Relaxed structures from a DFT study of interstitial H in amorphous In-Zn oxide (In:Zn = 1:3)

They can include metastable forms and reference structures, such as a clean host or a free molecule. Learned potentials proposed many of the starting structures, and made any amorphous part.

A periodic cell (HIn18O81Zn54, charge +1), relaxed in r2SCAN:
154
Lattice="12.2725 0 0 0 12.2725 0 0 0 12.2725" pbc="T T T"
O 7.002 1.847 0.149
O 0.215 9.085 0.117
Zn 1.757 0.396 0.212
O 9.899 6.466 0.163
Zn 2.3 9.304 0.304
O 12.111 12.094 0.44
In 9.052 1.617 0.473
Zn 3.026 3.242 0.535
Zn 5.382 4.99 0.63
O 4.673 6.805 0.609
O 9.367 10.138 0.675
In 10.558 4.585 0.8
Zn 9.049 8.147 0.755
O 10.928 2.516 0.858
O 0.406 4.542 1.117
O 7.248 5.258 1.221
O 1.916 7.503 1.345
O 2.043 1.845 1.449
Zn 5.213 11.074 1.445
O 3.908 9.61 1.523
Zn 5.723 2.216 1.605
O 4.457 3.711 1.802
Zn 12.217 8.595 1.959
Zn 0.289 2.677 2.135
O 8.971 0.488 2.205
O 5.019 0.507 2.327
Zn 1.063 5.898 2.322
O 7.039 10.704 2.259
Zn 7.122 6.726 2.407
Zn 0.162 11.778 2.42
In 3.802 7.486 2.452
Zn 9.451 10.759 2.517
O 8.557 8.083 2.672
O 9.933 4.703 2.789
Zn 3.21 1.041 2.923
Zn 7.989 4.182 2.855
O 11.452 10.155 2.926
Zn 7.13 0.359 2.97
O 7.065 2.55 3.094
O 11.957 1.183 3.219
O 2.769 5.772 3.199
O 11.976 7.107 3.191
O 2.07 11.704 3.243
Zn 3.291 10.24 3.276
O 5.717 7.516 3.456
In 6.762 9.335 3.747
Zn 10.08 0.909 3.765
In 9.866 6.744 3.758
In 3.725 4.162 3.89
O 2.76 8.486 4.021
O 7.907 5.753 4.094
O 0.524 3.634 4.282
Zn 10.889 3.957 4.347
O 3.889 2.134 4.423
O 9.421 11.359 4.452
Zn 1.036 7.844 4.569
O 4.862 10.093 4.566
O 6.697 0.351 4.904
O 5.485 4.553 4.928
In 6.157 2.502 5.018
Zn 0.115 1.781 5.091
O 10.306 2.25 5.164
Zn 6.237 6.337 5.153
In 11.035 10.248 5.237
Zn 1.618 11.424 5.156
Zn 4.961 11.922 5.19
O 10.251 8.205 5.275
O 10.322 5.352 5.622
Zn 3.803 8.605 5.599
O 0.778 9.587 5.572
O 12.122 12.085 5.616
O 7.508 9.507 5.696
Zn 1.053 4.727 5.849
Zn 8.401 4.904 5.884
Zn 8.056 11.464 5.863
O 2.945 4.281 5.985
O 3.246 12.194 6.041
O 0.954 6.677 6.112
Zn 11.397 7.003 6.337
O 7.689 3.178 6.36
O 5.038 7.354 6.43
In 3.223 2.24 6.576
O 7.677 6.489 6.736
O 5.269 1.84 6.945
O 1.166 1.886 6.874
Zn 4.069 5.575 6.856
In 8.879 8.304 6.944
Zn 6.021 9.077 6.911
In 9.43 2.082 7.026
Zn 1.295 9.381 7.396
O 10.121 10.069 7.386
Zn 0.17 0.17 7.476
O 8.33 0.291 7.489
O 3.315 9.22 7.458
O 5.75 10.964 7.589
O 0.154 4.597 7.72
Zn 10.51 5.071 7.788
Zn 6.439 3.167 7.95
In 3.635 11.284 7.888
Zn 6.401 0.548 8.008
O 10.356 7.038 8.027
O 5.483 4.791 8.109
O 10.985 1.195 8.236
O 1.523 11.239 8.217
O 9.402 3.679 8.411
Zn 0.922 6.306 8.427
O 2.891 6.129 8.482
O 7.301 8.559 8.463
In 6.793 6.399 8.645
In 0.699 2.819 8.734
O 2.903 3.05 8.809
O 0.626 8.295 8.793
Zn 11.138 9.193 8.806
In 9.654 11.943 9.132
In 3.621 7.995 9.179
Zn 6.49 10.273 9.334
O 6.744 1.904 9.476
O 4.29 0.066 9.556
In 4.022 4.754 9.729
O 11.475 11.011 9.854
Zn 3.167 1.572 10.028
O 5.162 6.729 9.962
Zn 9.978 2.987 10.078
O 8.328 6.392 10.077
O 4.945 9.396 10.141
O 8.154 10.791 10.15
Zn 1.101 11.489 10.085
Zn 8.379 8.603 10.213
Zn 10.34 6.667 10.278
O 12.23 6.157 10.372
O 1.289 1.149 10.499
O 11.906 3.271 10.485
O 10.293 8.65 10.514
Zn 0.56 7.955 10.808
O 9.853 1.077 10.853
Zn 7.184 3.205 10.924
Zn 5.916 0.866 11.016
O 2.537 8.052 10.968
Zn 4.17 10.922 11.005
O 5.532 4.165 11.127
H 4.785 2.877 11.396
Zn 0.681 4.67 11.373
Zn 11.766 1.496 11.534
O 2.656 4.69 11.488
Zn 5.583 7.904 11.499
O 4.246 2.034 11.621
O 8.95 3.767 11.614
O 2.367 11.057 11.604
Zn 8.123 5.657 11.815
In 11.043 10.444 11.804
O 7.366 8.493 11.938
O 5.863 11.417 11.896
Zn 2.825 6.521 12.137
Zn 7.568 10.505 12.174

A periodic cell (HIn18O81Zn54, charge +1), relaxed in HSE06:
154
Lattice="12.2725 0 0 0 12.2725 0 0 0 12.2725" pbc="T T T"
O 0.209 9.08 0.122
Zn 1.759 0.39 0.2
O 7.024 1.85 0.16
O 9.905 6.454 0.156
Zn 2.311 9.295 0.301
O 12.117 12.09 0.44
In 9.065 1.616 0.479
Zn 3.049 3.234 0.536
Zn 5.389 4.993 0.632
O 4.683 6.811 0.614
Zn 9.052 8.156 0.735
O 9.368 10.154 0.653
O 10.925 2.527 0.838
In 10.551 4.588 0.818
O 0.387 4.553 1.115
O 7.249 5.27 1.223
O 1.933 7.506 1.34
O 2.05 1.843 1.443
O 3.928 9.61 1.533
Zn 5.257 11.063 1.45
Zn 5.74 2.213 1.621
O 4.473 3.705 1.801
Zn 12.188 8.61 1.965
Zn 0.29 2.663 2.115
O 8.966 0.498 2.205
O 5.034 0.499 2.326
Zn 1.068 5.912 2.312
O 7.062 10.693 2.316
Zn 7.138 6.743 2.41
In 3.801 7.483 2.449
Zn 0.157 11.785 2.428
Zn 9.41 10.757 2.514
O 8.588 8.066 2.65
O 9.926 4.705 2.794
Zn 3.223 1.033 2.917
Zn 7.968 4.198 2.857
O 11.434 10.167 2.928
Zn 7.13 0.359 2.994
O 7.067 2.552 3.117
O 11.946 1.192 3.217
O 2.788 5.752 3.167
O 11.973 7.111 3.183
O 2.075 11.699 3.249
Zn 3.287 10.226 3.271
O 5.715 7.522 3.448
Zn 10.079 0.898 3.776
In 9.866 6.741 3.755
In 6.725 9.333 3.773
In 3.745 4.165 3.887
O 2.755 8.472 4.015
O 7.908 5.766 4.098
O 0.503 3.633 4.31
O 3.882 2.145 4.416
Zn 10.873 3.952 4.359
O 9.424 11.36 4.464
Zn 1.024 7.855 4.569
O 4.846 10.086 4.587
O 6.692 0.356 4.925
O 5.496 4.542 4.918
In 6.161 2.5 5.027
Zn 0.091 1.789 5.099
Zn 6.226 6.335 5.149
O 10.285 2.245 5.179
In 11.03 10.249 5.237
Zn 1.612 11.431 5.157
Zn 4.972 11.902 5.233
O 10.247 8.198 5.26
O 10.308 5.351 5.626
Zn 3.779 8.599 5.606
O 0.766 9.594 5.573
O 12.121 12.091 5.616
O 7.507 9.495 5.692
Zn 1.065 4.743 5.845
Zn 8.386 4.909 5.886
Zn 8.062 11.458 5.872
O 2.956 4.279 5.981
O 0.945 6.69 6.11
O 3.242 12.2 6.054
Zn 11.384 7.002 6.332
O 7.681 3.177 6.37
O 5.024 7.354 6.421
In 3.22 2.238 6.547
O 7.662 6.494 6.741
O 5.253 1.848 6.937
O 1.176 1.895 6.905
Zn 4.06 5.573 6.881
In 8.882 8.29 6.928
Zn 6.024 9.062 6.903
In 9.412 2.071 7.033
Zn 1.289 9.388 7.4
O 10.122 10.039 7.357
Zn 0.16 0.184 7.478
O 8.316 0.288 7.501
O 3.307 9.216 7.476
O 5.727 10.961 7.571
O 0.168 4.617 7.718
Zn 10.518 5.058 7.77
Zn 6.418 3.166 7.949
In 3.616 11.277 7.886
Zn 6.385 0.551 8.005
O 10.346 7.027 8.02
O 5.484 4.8 8.126
O 10.944 1.159 8.229
O 1.514 11.242 8.219
O 9.422 3.663 8.403
Zn 0.922 6.326 8.435
O 2.896 6.136 8.501
O 7.303 8.553 8.45
In 6.794 6.399 8.646
In 0.752 2.873 8.727
O 2.919 3.067 8.825
O 0.603 8.309 8.793
Zn 11.114 9.2 8.813
In 3.627 7.995 9.186
In 9.644 11.962 9.15
Zn 6.482 10.257 9.302
O 4.278 0.053 9.538
O 6.73 1.901 9.478
In 4.03 4.765 9.742
O 11.456 11.016 9.871
Zn 3.176 1.569 10.021
O 5.167 6.736 9.954
Zn 10.001 2.992 10.079
O 8.319 6.386 10.068
O 4.945 9.394 10.136
O 8.144 10.799 10.113
Zn 1.098 11.486 10.087
Zn 8.379 8.575 10.192
Zn 10.346 6.672 10.281
O 12.237 6.157 10.377
O 1.309 1.135 10.521
O 11.938 3.26 10.457
O 10.284 8.649 10.519
Zn 0.564 7.957 10.807
O 9.848 1.08 10.863
Zn 7.186 3.195 10.929
Zn 5.926 0.873 11.038
O 2.539 8.047 10.959
Zn 4.181 10.928 10.997
O 5.538 4.172 11.126
H 4.793 2.881 11.388
Zn 0.683 4.669 11.38
Zn 11.769 1.488 11.516
O 2.664 4.691 11.493
Zn 5.584 7.909 11.497
O 4.263 2.04 11.606
O 8.957 3.77 11.606
O 2.377 11.042 11.603
Zn 8.14 5.649 11.814
In 11.055 10.445 11.814
O 7.373 8.495 11.917
O 5.875 11.415 11.896
Zn 2.844 6.526 12.137
Zn 7.592 10.504 12.099

A periodic cell (HIn18O81Zn54, charge -1), relaxed in r2SCAN:
154
Lattice="12.2725 0 0 0 12.2725 0 0 0 12.2725" pbc="T T T"
Zn 2.061 0.54 0.073
O 0.048 8.953 0.074
Zn 2.054 9.404 0.058
O 6.94 1.839 0.193
In 8.997 1.534 0.401
Zn 3.224 3.143 0.425
O 0.034 12.084 0.366
Zn 9.27 8.124 0.517
O 4.534 6.867 0.602
O 9.365 10.195 0.593
In 10.505 4.461 0.709
Zn 5.37 5.072 0.685
H 1.299 6.651 0.657
O 10.873 2.396 0.798
O 0.328 4.385 1.089
O 7.241 5.367 1.219
O 2.082 1.882 1.497
Zn 5.481 11.201 1.478
Zn 5.76 2.269 1.692
O 4.486 3.737 1.82
O 2.101 8.821 1.842
Zn 0.303 2.618 2.03
Zn 0.101 8.742 2.06
O 9.006 0.505 2.182
Zn 1.024 5.836 2.163
O 4.692 9.643 2.266
O 5.094 0.554 2.418
Zn 7.331 6.891 2.41
O 8.915 8.003 2.429
Zn 0.219 11.824 2.352
In 3.882 7.574 2.502
O 7.262 10.745 2.476
Zn 9.32 10.658 2.533
O 9.98 4.67 2.725
Zn 7.994 4.258 2.824
Zn 3.241 1.059 2.92
O 11.426 10.239 2.898
O 2.764 5.828 2.982
Zn 7.245 0.434 3.058
O 7.129 2.599 3.132
Zn 2.977 10.085 3.089
O 11.991 1.206 3.19
O 12.123 7.096 3.162
O 2.088 11.732 3.257
O 5.82 7.427 3.504
Zn 10.134 0.892 3.721
In 10.017 6.729 3.683
In 6.345 9.454 3.764
In 3.684 4.233 3.852
O 8.017 5.8 4.063
O 2.91 8.382 4.224
O 0.569 3.654 4.297
Zn 10.929 3.929 4.276
O 3.878 2.197 4.414
O 9.472 11.428 4.485
Zn 1.133 7.774 4.575
O 6.684 0.382 4.938
O 5.484 4.587 4.853
In 6.132 2.548 5.016
Zn 0.155 1.792 5.056
O 10.335 2.25 5.133
Zn 6.283 6.337 5.159
O 10.325 8.199 5.237
O 4.925 10.023 5.204
In 11.067 10.257 5.171
Zn 1.661 11.406 5.16
Zn 4.955 11.964 5.246
O 0.802 9.565 5.546
O 10.401 5.332 5.584
O 7.595 9.503 5.579
O 12.162 12.083 5.563
Zn 8.472 4.9 5.813
Zn 3.768 8.476 5.849
Zn 8.067 11.455 5.835
O 2.947 4.326 5.946
Zn 1.026 4.701 5.882
O 3.231 12.25 6.055
O 0.983 6.662 6.164
O 7.702 3.203 6.332
Zn 11.425 7.009 6.341
In 3.223 2.274 6.566
O 5.096 7.265 6.598
O 7.716 6.458 6.679
O 1.162 1.902 6.848
In 8.873 8.296 6.846
Zn 6.057 9.236 6.774
O 5.272 1.869 6.933
Zn 4.047 5.562 6.9
In 9.426 2.049 6.974
Zn 0.179 0.177 7.419
Zn 1.231 9.352 7.404
O 10.115 10.054 7.393
O 8.298 0.299 7.478
O 3.239 9.181 7.605
O 0.152 4.541 7.717
Zn 10.516 5.027 7.739
O 5.764 11.01 7.668
Zn 6.487 3.162 7.947
In 3.621 11.248 7.854
O 10.324 7.002 7.983
Zn 6.359 0.564 8.093
O 5.47 4.746 8.122
O 10.97 1.139 8.188
O 1.495 11.221 8.155
O 9.423 3.627 8.378
Zn 0.933 6.252 8.435
O 7.278 8.556 8.37
O 2.888 6.085 8.537
In 6.697 6.441 8.525
In 0.681 2.766 8.75
O 2.913 3.048 8.755
O 0.571 8.249 8.791
Zn 11.08 9.124 8.824
In 9.66 11.86 9.043
In 3.599 7.954 9.264
Zn 6.469 10.21 9.317
O 4.288 0.062 9.476
O 6.657 1.925 9.517
In 4.052 4.7 9.773
O 11.469 10.938 9.842
Zn 3.195 1.592 9.956
O 8.241 6.329 9.98
O 5.161 6.713 9.979
Zn 1.073 11.504 10.02
Zn 9.931 2.901 10.052
Zn 8.339 8.493 10.109
O 8.168 10.716 10.055
Zn 10.284 6.547 10.175
O 4.947 9.364 10.207
O 1.237 1.165 10.315
O 12.199 6.042 10.283
O 11.845 3.233 10.489
O 10.227 8.538 10.515
O 9.846 0.975 10.807
Zn 0.428 7.828 10.801
Zn 7.065 3.212 10.967
O 2.442 7.988 10.996
Zn 4.243 10.977 10.965
Zn 5.699 0.996 11.148
O 5.495 4.213 11.223
Zn 0.679 4.61 11.369
O 2.651 4.59 11.447
Zn 11.785 1.443 11.509
Zn 5.606 7.873 11.516
O 2.406 11.07 11.477
O 8.88 3.683 11.577
Zn 8.062 5.631 11.749
O 3.886 1.534 11.761
In 11.077 10.513 11.823
O 7.402 8.449 11.894
O 5.931 11.422 11.897
Zn 7.635 10.472 11.997
O 9.911 6.313 12.249
Zn 2.733 6.442 12.18

A periodic cell (HIn18O81Zn54, charge -1), relaxed in HSE06:
154
Lattice="12.2725 0 0 0 12.2725 0 0 0 12.2725" pbc="T T T"
Zn 2.066 0.549 0.047
Zn 2.043 9.395 0.047
O 0.037 8.963 0.07
O 6.958 1.838 0.196
In 9.006 1.539 0.407
Zn 3.239 3.14 0.422
O 0.037 12.096 0.368
Zn 9.291 8.126 0.485
O 4.535 6.878 0.607
O 9.37 10.212 0.582
In 10.502 4.463 0.731
Zn 5.376 5.081 0.684
H 1.295 6.657 0.65
O 10.869 2.409 0.786
O 0.316 4.392 1.094
O 7.242 5.375 1.225
O 2.088 1.879 1.485
Zn 5.498 11.196 1.488
Zn 5.779 2.276 1.7
O 4.497 3.738 1.814
O 2.103 8.811 1.831
Zn 0.306 2.603 2.011
Zn 0.101 8.739 2.056
O 8.997 0.513 2.182
Zn 1.035 5.835 2.171
O 4.69 9.642 2.27
O 5.11 0.559 2.408
Zn 7.348 6.907 2.407
O 8.954 7.981 2.398
Zn 0.227 11.833 2.364
In 3.882 7.578 2.502
O 7.259 10.734 2.504
Zn 9.314 10.662 2.528
O 9.977 4.672 2.735
Zn 7.979 4.278 2.829
Zn 3.255 1.059 2.913
O 11.436 10.244 2.899
O 2.79 5.817 2.972
Zn 7.237 0.431 3.066
O 7.132 2.607 3.147
Zn 2.968 10.076 3.074
O 11.98 1.214 3.19
O 12.124 7.095 3.163
O 2.1 11.732 3.265
O 5.826 7.44 3.489
Zn 10.132 0.884 3.728
In 10.02 6.728 3.679
In 3.715 4.237 3.849
In 6.322 9.458 3.774
O 8.026 5.819 4.067
O 2.903 8.375 4.215
O 0.547 3.65 4.331
Zn 10.912 3.923 4.295
O 3.878 2.208 4.409
O 9.482 11.415 4.488
Zn 1.126 7.779 4.583
O 5.505 4.58 4.839
O 6.688 0.389 4.949
In 6.143 2.547 5.02
Zn 0.133 1.797 5.067
O 10.314 2.24 5.149
Zn 6.275 6.346 5.149
O 10.319 8.196 5.227
O 4.916 10.023 5.205
In 11.072 10.254 5.166
Zn 1.661 11.416 5.164
Zn 4.972 11.957 5.3
O 10.387 5.326 5.596
O 7.585 9.493 5.578
O 0.795 9.57 5.551
O 12.164 12.086 5.563
Zn 8.455 4.911 5.82
Zn 3.752 8.489 5.845
Zn 8.073 11.445 5.835
O 2.965 4.326 5.939
Zn 1.043 4.71 5.888
O 3.232 12.255 6.072
O 0.968 6.668 6.168
O 7.697 3.203 6.342
Zn 11.406 7.006 6.343
In 3.223 2.278 6.546
O 5.079 7.269 6.574
O 7.699 6.469 6.683
In 8.871 8.29 6.836
Zn 6.053 9.219 6.77
O 1.174 1.907 6.877
O 5.261 1.873 6.919
Zn 4.043 5.567 6.921
In 9.412 2.036 6.983
Zn 0.17 0.188 7.421
Zn 1.224 9.357 7.413
O 10.111 10.026 7.381
O 8.289 0.293 7.483
O 3.232 9.18 7.616
O 0.176 4.546 7.726
Zn 10.537 5.002 7.723
O 5.744 11.007 7.654
Zn 6.463 3.16 7.942
In 3.603 11.241 7.857
O 10.309 6.982 7.982
Zn 6.352 0.562 8.085
O 5.473 4.758 8.133
O 10.932 1.099 8.183
O 1.486 11.222 8.157
O 9.444 3.609 8.372
Zn 0.933 6.266 8.444
O 7.276 8.549 8.365
O 2.893 6.093 8.549
In 6.703 6.439 8.53
In 0.737 2.798 8.76
O 2.936 3.06 8.762
O 0.542 8.257 8.789
Zn 11.053 9.126 8.843
In 9.648 11.866 9.057
In 3.6 7.956 9.266
Zn 6.46 10.198 9.295
O 4.279 0.044 9.462
O 6.635 1.921 9.514
In 4.063 4.713 9.782
Zn 3.211 1.584 9.943
O 11.448 10.938 9.866
O 8.228 6.319 9.977
O 5.161 6.726 9.966
O 8.156 10.723 10.033
Zn 1.064 11.505 10.02
Zn 9.949 2.906 10.058
Zn 8.328 8.469 10.1
Zn 10.282 6.542 10.167
O 4.939 9.365 10.201
O 1.25 1.163 10.313
O 12.202 6.041 10.286
O 11.873 3.228 10.471
O 10.209 8.522 10.529
O 9.84 0.975 10.82
Zn 0.422 7.828 10.8
Zn 7.063 3.195 10.966
O 2.437 7.987 10.983
Zn 4.242 10.981 10.958
Zn 5.712 0.984 11.168
O 5.515 4.24 11.213
Zn 0.68 4.617 11.381
O 2.66 4.592 11.444
Zn 11.78 1.443 11.493
Zn 5.602 7.881 11.51
O 2.405 11.064 11.477
O 8.882 3.679 11.575
O 3.897 1.537 11.748
Zn 8.077 5.614 11.751
In 11.087 10.537 11.846
O 7.404 8.447 11.884
O 5.929 11.411 11.901
Zn 7.644 10.463 11.965
O 9.919 6.289 12.24
Zn 2.742 6.446 12.172

A periodic cell (In18O81Zn54), relaxed in r2SCAN:
153
Lattice="12.2725 0 0 0 12.2725 0 0 0 12.2725" pbc="T T T"
Zn 2.025 0.516 0.04
O 0.033 8.931 0.133
Zn 2.039 9.386 0.088
O 6.936 1.795 0.274
In 9.02 1.566 0.439
Zn 3.302 3.101 0.41
O 0.008 12.099 0.395
Zn 9.24 8.14 0.573
O 9.371 10.194 0.611
In 10.514 4.537 0.75
Zn 5.436 4.979 0.744
O 4.663 6.823 0.672
O 10.908 2.47 0.783
O 0.344 4.566 1.101
O 7.282 5.341 1.259
O 2.054 1.901 1.441
Zn 5.486 11.211 1.541
Zn 5.775 2.098 1.833
O 4.555 3.621 1.839
O 2.098 8.659 1.82
Zn 0.294 2.64 1.905
Zn 0.092 8.683 2.108
O 9.154 0.499 2.194
O 4.685 9.614 2.276
Zn 7.312 6.867 2.449
Zn 0.179 11.834 2.373
In 3.894 7.534 2.531
O 8.874 8.029 2.485
O 7.273 10.787 2.518
O 4.953 0.431 2.647
Zn 9.356 10.62 2.554
O 9.976 4.686 2.76
Zn 0.881 5.452 2.776
O 2.799 5.735 2.794
Zn 3.088 1.09 2.92
Zn 7.994 4.233 2.87
O 11.424 10.222 2.934
Zn 2.939 10.026 3.042
Zn 7.485 0.408 3.201
O 12.084 1.296 3.215
O 7.191 2.53 3.183
O 2.039 11.67 3.217
O 12.104 7.077 3.251
O 5.818 7.419 3.55
In 9.98 6.748 3.734
Zn 10.235 0.877 3.78
In 3.752 4.237 3.829
In 6.356 9.447 3.784
O 8.016 5.787 4.103
O 0.57 3.985 4.176
O 2.899 8.343 4.239
Zn 10.896 3.955 4.329
O 3.809 2.209 4.405
O 9.451 11.46 4.519
Zn 1.105 7.827 4.638
O 5.549 4.552 4.819
Zn 4.842 12.026 4.786
O 6.681 0.382 4.974
Zn 0.191 1.816 5.058
In 6.175 2.524 5.072
Zn 1.647 11.403 5.147
O 10.417 2.27 5.177
Zn 6.283 6.328 5.203
O 4.925 10.077 5.197
In 11.037 10.263 5.224
O 10.306 8.211 5.279
O 12.139 12.09 5.539
O 10.39 5.348 5.642
O 7.601 9.504 5.603
O 0.792 9.585 5.58
Zn 3.788 8.515 5.849
O 2.977 4.374 5.925
Zn 1.062 4.746 5.944
Zn 8.463 4.912 5.87
Zn 8.031 11.456 5.894
O 3.247 12.27 5.946
O 0.989 6.712 6.238
O 7.732 3.2 6.38
Zn 11.418 7.021 6.362
In 3.24 2.295 6.543
O 5.098 7.277 6.602
O 7.712 6.467 6.728
O 1.162 1.97 6.764
Zn 6.057 9.275 6.785
Zn 4.024 5.615 6.932
In 8.862 8.303 6.895
O 5.276 1.909 6.968
In 9.467 2.071 7.014
Zn 0.194 0.189 7.386
Zn 1.273 9.372 7.428
O 10.123 10.07 7.413
O 8.337 0.327 7.513
O 3.277 9.193 7.635
O 0.163 4.55 7.733
O 5.827 11.007 7.719
In 3.694 11.284 7.727
Zn 10.527 5.048 7.774
Zn 6.497 3.176 7.996
O 10.344 7.029 8.024
Zn 6.374 0.576 8.089
O 5.468 4.762 8.134
O 1.54 11.268 8.098
O 11.034 1.174 8.211
O 9.441 3.647 8.417
O 7.273 8.565 8.416
Zn 0.922 6.277 8.47
O 2.878 6.093 8.573
In 6.672 6.468 8.567
In 0.651 2.747 8.739
O 2.889 3.035 8.753
Zn 11.117 9.146 8.824
O 0.638 8.299 8.862
In 9.669 11.883 9.083
In 3.549 7.968 9.329
O 4.258 0.029 9.444
Zn 6.446 10.197 9.376
O 6.653 1.918 9.557
In 4.045 4.666 9.76
Zn 3.194 1.56 9.933
O 11.483 10.961 9.857
O 8.225 6.34 10.011
O 5.118 6.7 10.033
Zn 1.104 11.488 9.964
Zn 9.931 2.954 10.106
Zn 8.367 8.537 10.137
O 8.163 10.734 10.091
Zn 10.26 6.57 10.181
O 1.232 1.147 10.311
O 12.179 6.051 10.3
O 4.916 9.342 10.276
O 11.862 3.242 10.498
O 10.264 8.565 10.512
O 9.848 1.007 10.83
Zn 0.371 7.834 10.841
Zn 7.045 3.19 11.034
Zn 4.225 10.999 10.961
O 2.397 7.854 11.125
Zn 5.714 0.981 11.17
O 5.437 4.15 11.254
Zn 0.669 4.625 11.383
Zn 11.783 1.434 11.48
O 2.637 4.577 11.492
Zn 5.646 7.871 11.541
O 2.372 11.019 11.467
O 8.858 3.684 11.629
O 3.877 1.465 11.753
Zn 8.064 5.642 11.775
In 11.085 10.502 11.835
O 7.421 8.472 11.915
Zn 7.631 10.499 12.033
O 5.902 11.419 11.952
Zn 3.001 6.345 12.107
O 9.896 6.36 12.267

A periodic cell (HIn18O81Zn54, charge +1), relaxed in r2SCAN:
154
Lattice="12.2725 0 0 0 12.2725 0 0 0 12.2725" pbc="T T T"
Zn 5.32 0.859 0.01
O 9.83 6.415 0.14
O 0.225 9.132 0.105
Zn 2.011 0.418 0.243
O 6.92 1.908 0.293
Zn 2.314 9.329 0.257
In 9.004 1.624 0.443
Zn 3.131 3.172 0.391
O 12.267 12.143 0.365
Zn 5.353 5.048 0.585
O 4.645 6.851 0.589
O 9.345 10.162 0.636
Zn 9.022 8.144 0.696
In 10.52 4.571 0.805
O 10.879 2.514 0.876
O 0.356 4.544 1.133
O 7.232 5.202 1.235
O 1.877 7.499 1.333
O 2.039 1.904 1.495
Zn 5.262 10.853 1.547
O 3.839 9.574 1.557
O 4.41 3.776 1.782
Zn 5.843 2.535 1.858
Zn 12.242 8.623 1.949
O 5.05 0.57 2.079
Zn 0.299 2.683 2.132
O 8.953 0.469 2.165
Zn 1.038 5.903 2.305
O 7.051 10.672 2.334
Zn 7.128 6.705 2.376
Zn 0.183 11.821 2.369
In 3.77 7.476 2.45
Zn 9.427 10.754 2.5
O 8.56 8.078 2.633
O 9.969 4.734 2.813
Zn 7.122 0.33 2.937
Zn 3.253 1.045 2.879
Zn 8.05 4.224 2.917
O 11.443 10.199 2.874
O 11.924 1.191 3.201
O 7.217 2.548 3.188
O 2.718 5.791 3.233
O 11.96 7.132 3.173
O 2.082 11.723 3.204
Zn 3.256 10.234 3.315
O 5.707 7.471 3.423
Zn 10.047 0.924 3.732
In 9.88 6.775 3.751
In 6.79 9.254 3.767
In 3.68 4.168 3.882
O 2.72 8.478 4.012
O 7.934 5.799 4.109
O 0.53 3.608 4.331
O 3.912 2.133 4.36
Zn 10.9 3.954 4.367
O 4.863 10.03 4.533
O 9.401 11.372 4.454
Zn 1.004 7.827 4.561
O 6.673 0.332 4.848
O 5.511 4.505 4.807
In 6.15 2.463 5.022
Zn 0.085 1.769 5.094
Zn 6.216 6.279 5.135
Zn 1.598 11.429 5.119
O 10.278 2.243 5.155
In 11.017 10.274 5.221
O 10.265 8.213 5.287
Zn 5.05 11.768 5.365
O 0.74 9.587 5.534
Zn 3.77 8.563 5.581
O 12.126 12.099 5.612
O 10.348 5.341 5.653
O 7.543 9.474 5.688
Zn 1.056 4.72 5.878
Zn 8.431 4.921 5.894
Zn 8.018 11.465 5.864
O 2.954 4.256 5.981
O 3.233 12.172 5.989
O 0.951 6.673 6.117
O 7.692 3.196 6.33
Zn 11.394 6.99 6.359
O 5.011 7.31 6.383
In 3.221 2.185 6.502
O 7.663 6.487 6.728
Zn 6.02 8.984 6.846
O 5.251 1.815 6.892
O 1.18 1.886 6.915
Zn 3.998 5.587 6.887
In 9.386 2.039 7.013
In 8.886 8.285 6.952
O 3.239 9.157 7.417
Zn 1.225 9.328 7.357
O 10.094 10.072 7.425
O 5.692 10.884 7.36
Zn 0.162 0.187 7.492
O 8.196 0.291 7.513
Zn 6.416 3.239 7.834
O 0.207 4.577 7.772
Zn 10.547 5.017 7.801
In 3.558 11.216 7.822
O 10.348 7.001 8.041
Zn 6.284 0.516 8.105
O 5.449 4.845 8.073
O 10.879 1.075 8.188
O 1.472 11.178 8.182
O 9.425 3.631 8.405
O 7.284 8.544 8.438
O 2.857 6.131 8.502
Zn 0.891 6.306 8.481
In 6.779 6.393 8.639
In 0.908 2.856 8.791
O 3.088 3.026 8.83
O 0.597 8.281 8.806
Zn 11.114 9.175 8.844
In 9.629 11.862 9.075
In 3.585 8.007 9.172
Zn 6.446 10.284 9.189
O 4.495 12.261 9.316
O 6.379 2.074 9.397
Zn 4.383 1.882 9.765
In 4.035 4.81 9.765
O 11.48 10.984 9.869
O 5.146 6.759 9.954
Zn 9.993 2.921 10.067
O 8.291 6.368 10.078
O 4.926 9.421 10.061
O 8.098 10.758 10.067
Zn 1.119 11.38 10.077
O 1.258 1.116 10.195
Zn 8.345 8.581 10.185
Zn 10.297 6.647 10.287
O 12.194 6.144 10.405
H 2.174 1.336 10.458
O 11.943 3.201 10.504
O 10.256 8.631 10.543
Zn 0.52 7.947 10.832
O 9.846 1.007 10.868
Zn 7.01 3.049 10.94
Zn 4.238 11.032 10.867
O 2.507 8.054 10.96
O 5.466 4.163 11.159
Zn 0.649 4.654 11.408
O 2.619 4.702 11.477
Zn 5.561 7.949 11.471
O 2.429 11.068 11.525
Zn 11.757 1.486 11.587
O 3.681 1.581 11.598
O 8.862 3.656 11.569
Zn 8.073 5.533 11.776
In 11.051 10.503 11.828
O 7.343 8.514 11.915
Zn 7.591 10.533 12.042
O 5.823 11.305 11.994
Zn 2.79 6.523 12.135
